Relaxed structures: PtSe2 on MoO3

In the stack, the two sheets are strained by up to about 3% to share a cell.

The stack (Mo20O60Pt12Se24), relaxed in r2SCAN+rVV10:
116
Lattice="7.3565 0 0 3.6782 19.2571 0 0 0 25.9404" pbc="T T F"
O 0.92 3.716 6.999
O 4.598 3.716 6.999
O 4.598 7.568 6.996
O 8.276 7.568 6.996
O 4.598 11.418 6.998
O 8.276 11.418 6.998
O 4.597 15.271 6.999
O 8.275 15.271 6.999
O 4.596 19.121 6.998
O 8.274 19.121 6.998
Mo 0.919 3.593 8.665
Mo 4.598 3.593 8.665
Mo 4.597 7.445 8.662
Mo 8.276 7.445 8.662
Mo 4.598 11.297 8.664
Mo 8.276 11.297 8.664
Mo 4.597 15.147 8.664
Mo 8.275 15.147 8.664
Mo 4.597 18.998 8.663
Mo 8.276 18.998 8.663
O 0.919 1.845 8.912
O 4.597 1.845 8.912
O 4.598 5.697 8.911
O 8.276 5.697 8.911
O 4.597 9.548 8.912
O 8.276 9.548 8.912
O 4.598 13.399 8.911
O 8.276 13.399 8.911
O 4.599 17.251 8.912
O 8.277 17.251 8.912
O 2.759 0.001 9.21
O 6.437 0.001 9.21
O 2.758 3.852 9.212
O 6.437 3.852 9.212
O 2.758 7.703 9.209
O 6.437 7.703 9.209
O 2.758 11.556 9.21
O 6.437 11.556 9.21
O 6.437 15.406 9.211
O 10.115 15.406 9.211
O 0.92 0.005 11.074
O 4.598 0.005 11.074
O 0.919 3.856 11.075
O 4.597 3.856 11.075
O 4.599 7.708 11.068
O 8.277 7.708 11.068
O 4.598 11.559 11.077
O 8.276 11.559 11.077
O 4.598 15.41 11.077
O 8.276 15.41 11.077
O 2.759 2.006 11.378
O 6.437 2.006 11.378
O 2.759 5.857 11.376
O 6.437 5.857 11.376
O 2.758 9.712 11.371
O 6.437 9.712 11.371
O 2.76 13.561 11.377
O 6.438 13.561 11.377
O 6.436 17.412 11.373
O 10.114 17.412 11.373
Mo 2.759 0.253 11.613
Mo 6.437 0.253 11.613
Mo 2.758 4.105 11.615
Mo 6.436 4.105 11.615
Mo 2.76 7.96 11.602
Mo 6.439 7.96 11.602
Mo 2.758 11.81 11.617
Mo 6.436 11.81 11.617
Mo 6.438 15.661 11.617
Mo 10.116 15.661 11.617
O 2.768 0.121 13.284
O 6.446 0.121 13.284
O 2.745 3.978 13.287
O 6.423 3.978 13.287
O 2.78 7.836 13.273
O 6.458 7.836 13.273
O 2.748 11.691 13.29
O 6.426 11.691 13.29
O 6.44 15.546 13.29
O 10.118 15.546 13.29
Se 2.145 1.259 16.284
Se 5.824 1.259 16.284
Se 3.996 4.463 16.291
Se 7.674 4.463 16.291
Se 2.138 7.665 16.304
Se 5.816 7.665 16.304
Se 3.995 10.873 16.284
Se 7.673 10.873 16.284
Se 5.825 14.082 16.281
Se 9.503 14.082 16.281
Se 3.989 17.297 16.274
Se 7.668 17.297 16.274
Pt 0.309 0.172 17.606
Pt 3.987 0.172 17.606
Pt 2.152 3.382 17.617
Pt 5.83 3.382 17.617
Pt 3.985 6.589 17.626
Pt 7.663 6.589 17.626
Pt 2.15 9.799 17.617
Pt 5.828 9.799 17.617
Pt 3.989 13.007 17.611
Pt 7.667 13.007 17.611
Pt 5.827 16.217 17.604
Pt 9.505 16.217 17.604
Se 3.992 2.298 18.94
Se 7.67 2.298 18.94
Se 2.145 5.508 18.95
Se 5.823 5.508 18.95
Se 3.989 8.722 18.946
Se 7.667 8.722 18.946
Se 5.828 11.931 18.94
Se 9.506 11.931 18.94
Se 3.988 15.139 18.934
Se 7.667 15.139 18.934
Se 5.825 18.348 18.933
Se 9.503 18.348 18.933
